Relaxed crystal structures

BaRu3O9 (P21/m), relaxed in r2SCAN:
{"group": "P2_1/m", "cell": {"a": 5.674, "b": 7.535, "c": 7.824, "beta": 94.09}, "sites": [["Ba", "2e", 0.0312, 0.25, 0.4297], ["Ru", "2a", 0, 0, 0], ["Ru", "4f", 0.4718, 0.0033, 0.6971], ["O", "2e", 0.0393, 0.25, 1.0057], ["O", "2e", 0.4192, 0.25, 0.687], ["O", "2e", 0.4824, 0.25, 0.2967], ["O", "4f", 0.1736, 0.5195, 0.7931], ["O", "4f", 0.2901, 0.526, 0.1276], ["O", "4f", 0.2928, 0.5282, 0.4752]]}

YRu2O6 (P-31m), relaxed in r2SCAN:
{"group": "P-31m", "cell": {"a": 5.147, "c": 4.848}, "sites": [["Y", "1a", 0, 0, 0], ["Ru", "2d", "1/3", "2/3", 0.5], ["O", "6k", 0.3555, 0, 0.2816]]}

MgRu2O6 (P42/mnm), relaxed in r2SCAN:
{"group": "P4_2/mnm", "cell": {"a": 4.603, "c": 9.024}, "sites": [["Mg", "2a", 0, 0, 0], ["Ru", "4e", 0, 0, 0.3291], ["O", "4f", 0.3176, 0.3176, 0], ["O", "8j", 0.2986, 0.2986, 0.3253]]}

LiRu2O6 (P42/mnm), relaxed in r2SCAN:
{"group": "P4_2/mnm", "cell": {"a": 4.603, "c": 8.82}, "sites": [["Li", "2a", 0, 0, 0], ["Ru", "4e", 0, 0, 0.3281], ["O", "4f", 0.3185, 0.3185, 0], ["O", "8j", 0.2904, 0.2904, 0.3215]]}
